Computed properties of Ba2LiO2Br (R-3m)

This crystal was modelled from Sr2AgO2Br (R-3m; itself a constructed crystal) by replacing Ag by Li, then replacing Sr by Ba.

Our DFT code relaxed the cell in r2SCAN, with our DFT code's soft PAW datasets, plane waves to 500 eV, Gaussian smearing of 0.02 eV. That geometry also served for the hybrid HSE06 (VASP) and the hybrid HISS+SOC (our DFT code). A copy was also relaxed with PBEsol (our DFT code).

Computing times, on virtual CPUs of a shared AMD EPYC server
Method | k-points | One run
r2SCAN (our DFT code) | 7×7×7 | 39 s on 1 CPU
PBEsol (our DFT code) | 7×7×7 | 24 s on 1 CPU
r2SCAN+D4 (our DFT code) | 7×7×7 | 19 s on 1 CPU
HSE06 (VASP) | 4×4×4 | not given
HISS+SOC (our DFT code) | 4×4×4 | 2.1 min on 2 CPUs
One run is the wall time to compute the 6-atom cell from scratch, at fixed geometry with those k-points, plus any analysis of its bands, orbitals and charges, which differs between methods.

The formation energy's elemental references include the Br2 molecule. HISS is a doubly range-separated hybrid on PBE, with exact exchange only at middle range.

The crystal is trigonal (R-3m). Its primitive cell in JSON:
{"lattice_angstrom": [[2.0906, 3.621, 0.0], [-2.0906, 3.621, 0.0], [0.0, -2.414, 10.2208]], "species": ["O", "O", "Br", "Ba", "Ba", "Li"], "fractional": [[0.0579, 0.0579, 0.1738], [0.9421, 0.9421, 0.8262], [0.5, 0.5, 0.5], [0.2467, 0.2467, 0.7402], [0.7533, 0.7533, 0.2598], [0.0, 0.0, 0.0]]}

Ba has 3 Br at 3.44 and 3 O at 2.57 Å.

Band gap (eV): r2SCAN gives 3.26, HSE06 gives 4.16, PBEsol gives 2.82, HISS+SOC gives 4.74
Formation energy (eV/atom): r2SCAN gives −2.514, PBEsol gives −2.348
Volume per atom (Å³): r2SCAN gives 25.79, PBEsol gives 24.93
Mean static permittivity: r2SCAN gives 8.4, PBEsol gives 8.9
Bulk modulus (GPa): PBEsol gives 45
Harmonic-mean electron mass (m_e): r2SCAN gives 0.508, PBEsol gives 0.454
Mean electronic permittivity: r2SCAN gives 3.17, PBEsol gives 3.48

In r2SCAN the gap is indirect; the valence edge is mainly O p.

At 0 K, r2SCAN finds no imaginary vibration at the zone centre.